Relaxed surfaces of KSe3SZr2 (Cmcm)

Miller indices refer to the conventional cell with roughly a = 3.8 Å, b = 17.1 Å, c = 12.3 Å. A slab's termination, or an adsorbate's site, needn't be the most stable one. Unless it was free, the lattice is the bulk crystal's, which may come from another functional.

A (021) slab (8 K, 8 S, 24 Se and 16 Zr atoms, net moment 4 μB), relaxed in r2SCAN+rVV10:
56
Lattice="7.5594 0 0 1.8898 14.9891 0 0 0 29.7187" pbc="T T F"
K 1.887 14.723 8.007
Se 3.778 8.582 8.935
Se 7.561 8.581 8.942
S 3.78 4.951 9.255
S 7.559 4.952 9.251
Zr 1.892 6.818 9.481
Zr 5.668 6.821 9.484
Se 1.872 1.697 9.792
Se 5.687 1.698 9.793
Se 1.89 13.359 10.802
Se 5.67 13.357 10.774
Zr 1.892 4.166 10.958
Zr 5.668 4.169 10.959
K 5.668 10.075 11.233
K 1.891 10.044 11.272
Zr 3.78 0.855 11.5
Zr 7.56 0.911 11.617
Se 1.892 6.667 11.986
Se 5.668 6.67 11.988
Se 3.78 3.333 12.713
Se 7.56 3.385 12.744
S 1.902 0.214 13.29
S 5.658 0.215 13.29
Zr 1.891 13.365 13.396
Zr 5.669 13.358 13.384
Se 3.781 11.416 13.61
Se 7.558 11.412 13.606
K 1.909 5.033 14.86
K 5.65 5.036 14.859
Se 1.892 13.646 16.113
Se 5.668 13.643 16.109
Zr 3.78 11.7 16.335
Zr 7.559 11.693 16.322
S 1.902 9.854 16.429
S 5.657 9.855 16.428
Se 3.78 6.736 17.006
Se 7.559 6.684 16.974
Se 1.891 3.399 17.731
Se 5.668 3.402 17.732
Zr 7.559 9.158 18.102
Zr 3.779 9.214 18.218
K 5.668 0.025 18.446
K 3.781 14.983 18.485
Zr 1.891 5.901 18.759
Zr 5.668 5.903 18.76
Se 3.78 11.702 18.945
Se 7.559 11.7 18.917
Se 1.872 8.371 19.926
Se 5.687 8.373 19.927
Zr 1.892 3.248 20.235
Zr 5.667 3.251 20.238
S 3.779 5.118 20.464
S 7.56 5.117 20.468
Se 3.781 1.487 20.784
Se 7.557 1.488 20.777
K 7.562 10.335 21.711

A (010) slab (8 K, 8 S, 24 Se and 16 Zr atoms, net moment 3 μB), relaxed in r2SCAN+rVV10:
56
Lattice="7.5594 0 0 0 12.2151 0 0 0 32.9341" pbc="T T F"
K 0 6.361 7.976
K 3.78 11.961 7.976
Se 0 9.169 9.254
Se 3.78 9.154 9.254
Se 1.898 0.2 10.447
Se 5.662 0.2 10.447
Se 1.882 5.907 10.447
Se 5.677 5.907 10.447
Zr 3.78 7.608 11.327
Zr 0 10.715 11.327
Zr 0 7.628 11.439
Zr 3.78 10.694 11.439
S 0 3.053 11.84
S 3.78 3.054 11.84
S 1.89 9.161 12.383
S 5.67 9.161 12.383
Zr 1.889 1.517 12.851
Zr 5.671 1.517 12.851
Zr 1.891 4.591 12.851
Zr 5.668 4.591 12.851
Se 0 6.293 13.815
Se 3.78 6.315 13.766
Se 0 12.008 13.766
Se 3.78 12.03 13.815
Se 1.89 3.054 14.975
Se 5.67 3.054 14.975
K 1.872 0 16.467
K 5.688 0 16.467
K 1.908 6.108 16.467
K 5.651 6.108 16.467
Se 1.89 9.161 17.959
Se 5.67 9.161 17.959
Se 3.78 0.185 19.119
Se 0 5.922 19.119
Se 0 0.207 19.168
Se 3.78 5.9 19.168
Zr 1.891 7.625 20.083
Zr 5.668 7.625 20.083
Zr 1.889 10.698 20.083
Zr 5.671 10.698 20.083
S 1.89 3.054 20.551
S 5.67 3.054 20.551
S 0 9.162 21.094
S 3.78 9.161 21.094
Zr 3.78 1.521 21.495
Zr 0 4.587 21.495
Zr 0 1.5 21.608
Zr 3.78 4.607 21.608
Se 1.882 6.308 22.487
Se 5.677 6.308 22.487
Se 1.898 12.015 22.487
Se 5.662 12.015 22.487
Se 0 3.046 23.68
Se 3.78 3.061 23.68
K 3.78 0.254 24.958
K 0 5.854 24.958

A (130) slab (8 K, 8 S, 24 Se and 16 Zr atoms, net moment 3.9 μB), relaxed in r2SCAN+rVV10:
56
Lattice="10.3734 0 0 0 12.2151 0 0 0 29.7578" pbc="T T F"
Se 3.417 3.054 7.54
S 3.207 9.161 9.37
Zr 3.333 1.433 9.52
Zr 3.333 4.674 9.52
K 8.523 0.26 9.833
K 8.523 5.848 9.833
Se 1.35 6.224 9.998
Se 1.35 12.099 9.998
Se 5.319 0.029 10.108
Se 5.319 6.078 10.108
Se 9.805 3.054 10.877
Zr 3.369 7.701 11.314
Zr 3.369 10.622 11.314
S 3.043 3.054 11.364
Zr 1.093 1.478 12.202
Zr 1.093 4.63 12.202
S 1.435 9.161 12.393
Se 5.208 9.161 12.495
Se 9.567 6.281 13.12
Se 9.567 12.042 13.12
K 6.282 0.066 13.225
K 6.282 6.042 13.225
Se 3.028 0.161 13.494
Se 3.028 5.947 13.494
Se 7.485 3.054 14.012
S 0.804 3.054 14.328
Zr 1.16 7.65 14.545
Zr 1.16 10.672 14.545
Zr 9.259 1.543 15.213
Zr 9.259 4.565 15.213
S 9.614 9.161 15.43
Se 2.933 9.161 15.746
Se 7.39 6.268 16.263
Se 7.39 12.054 16.263
K 4.136 6.173 16.533
K 4.136 12.149 16.533
Se 0.851 0.173 16.638
Se 0.851 5.934 16.638
Se 5.21 3.054 17.263
S 8.983 3.054 17.365
Zr 9.325 7.586 17.556
Zr 9.325 10.737 17.556
Zr 7.049 1.593 18.444
Zr 7.049 4.515 18.444
S 7.375 9.161 18.394
Se 0.613 9.161 18.88
Se 5.099 6.137 19.65
Se 5.099 12.186 19.65
Se 9.068 0.117 19.76
Se 9.068 5.991 19.76
K 1.895 6.367 19.925
K 1.895 11.955 19.925
Zr 7.085 7.541 20.238
Zr 7.085 10.782 20.238
S 7.211 3.054 20.388
Se 7.001 9.161 22.218

A (111) slab (6 K, 6 S, 18 Se and 12 Zr atoms, net moment 1.7 μB), relaxed in r2SCAN+rVV10 with the first 14 atoms held:
42
Lattice="8.8902 0 0 0.8035 12.7613 0 0 0 25.6254" pbc="T T F"
S 3.161 7.451 11.315
S 3.319 1.035 11.432
K 8.087 10.623 11.373
Se 1.406 4.26 11.972
Zr 2.729 11.857 12.549
Se 8.739 0.694 12.56
Se 5.074 10.435 12.652
Zr 3.751 5.386 12.846
K 7.283 3.708 13.141
Zr 1.925 2.031 13.437
Se 1.406 9.743 13.63
Se 5.828 6.723 13.722
Zr 3.751 8.321 13.733
Se 4.27 3.157 14.31
K 6.95 0.814 7.629
S 3.761 8.429 8.003
S 4.162 1.946 8.086
Se 2.389 5.193 8.102
Se 5.874 11.414 8.88
Se 0.745 1.738 8.994
Zr 2.873 0.193 9.212
K 8.334 5.201 9.43
Zr 4.294 6.546 9.375
Zr 2.787 3.299 9.705
Se 2.239 10.844 10.045
Se 6.551 7.734 10.091
Zr 4.62 9.568 10.058
Se 5.1 4.259 10.693
S 2.402 6.35 14.863
S 3.329 12.704 14.915
Se 0.515 3.366 15.467
K 7.761 8.211 15.699
Zr 2.128 10.664 15.973
Se 4.619 9.577 16.099
K 5.358 0.405 16.263
Zr 2.953 4.226 16.267
Zr 1.205 1.17 16.603
Zr 3.247 7.522 16.878
Se 9.169 12.154 17.193
Se 1.274 8.812 17.75
Se 3.027 2.158 18.03
Se 4.265 5.542 18.084

A (131) slab (8 K, 8 S, 24 Se and 16 Zr atoms, net moment 3.6 μB), relaxed in r2SCAN+rVV10 with the first 20 atoms held:
56
Lattice="10.3734 0 0 2.0658 12.6186 0 0 0 28.0382" pbc="T T F"
Se 7.447 9.29 12.281
Zr 7.203 1.563 12.446
Zr 9.457 4.704 12.448
K 4.176 9.443 12.447
Se 11.279 9.595 12.612
Zr 9.457 7.672 13.217
S 7.574 5.93 13.827
Se 5.381 2.95 13.908
Se 9.213 2.523 14.049
K 2.11 2.736 13.979
Se 11.236 5.897 13.957
Se 5.424 12.195 14.001
S 9.086 12.161 14.13
Zr 7.203 10.419 14.741
Se 5.381 8.496 15.345
Zr 5.137 0.769 15.51
Zr 7.391 3.91 15.512
K 2.11 8.649 15.511
Se 9.213 8.801 15.676
Zr 7.391 6.878 16.281
Se 9.202 0.928 7.31
Se 9.978 4.414 7.678
K 7.454 6.276 8.682
Zr 11.329 11.721 9.037
K 6.175 10.913 9.075
Se 9.447 9.938 9.154
Se 2.998 10.219 9.264
Zr 9.342 2.433 9.464
Zr 0.9 5.312 9.649
Se 3.055 6.692 9.704
Zr 11.467 8.521 10.245
Se 7.454 3.737 10.713
Se 5.494 0.458 10.766
S 9.637 6.757 10.792
K 4.277 3.624 10.88
Se 0.993 3.143 11.04
S 9.107 0.38 11.108
Zr 9.226 11.246 11.713
S 5.406 5.167 16.659
Se 3.256 2.035 16.997
Se 9.158 5.057 17.026
Se 7.009 1.831 17.199
S 7.154 11.333 17.181
Se 3.439 11.505 17.185
K 10.24 1.788 17.412
Zr 4.91 9.445 17.935
Se 3.047 7.902 18.616
Zr 5.486 12.435 18.617
Se 6.966 7.901 18.708
Zr 5.086 2.915 18.823
Zr 4.985 6.051 18.914
S 3.168 4.495 19.341
K 10.813 6.186 19.528
Se 6.664 4.525 20.114
S 5.28 10.569 20.093
Se 4.639 1.139 20.5

A (110) slab (6 K, 6 S, 18 Se and 12 Zr atoms, net moment 2 μB), relaxed in r2SCAN+rVV10:
42
Lattice="8.8902 0 0 0 12.2151 0 0 0 25.5038" pbc="T T F"
Se 5.695 9.161 7.34
Se 2.328 6.19 7.493
Se 2.328 12.133 7.493
K 8.099 0.173 8.479
S 4.309 3.054 8.476
K 8.099 5.935 8.479
Zr 4.087 7.566 8.593
Zr 4.087 10.757 8.593
Se 0.62 3.054 9.15
Zr 2.747 1.581 9.649
Zr 2.747 4.527 9.649
S 2.931 9.161 10.084
Se 5.125 0.145 10.304
Se 5.125 5.962 10.304
Se 1.406 6.257 11.434
Se 1.406 12.065 11.434
S 3.26 3.054 11.801
Zr 3.705 7.595 12.013
Zr 3.705 10.728 12.013
Se 5.81 9.161 12.277
K 7.283 0 12.752
K 7.283 6.108 12.752
Se 8.757 3.054 13.226
Zr 1.971 1.487 13.491
Zr 1.971 4.62 13.491
S 2.417 9.161 13.703
Se 4.27 0.15 14.069
Se 4.27 5.958 14.069
Se 0.552 6.253 15.199
Se 0.552 12.07 15.199
S 2.745 3.054 15.42
Zr 2.929 7.689 15.855
Zr 2.929 10.634 15.855
Se 5.056 9.161 16.353
Zr 1.59 1.458 16.911
Zr 1.59 4.649 16.911
K 6.467 6.28 17.025
S 1.367 9.161 17.028
K 6.467 12.042 17.025
Se 3.348 0.082 18.011
Se 3.348 6.025 18.011
Se 8.872 3.054 18.164
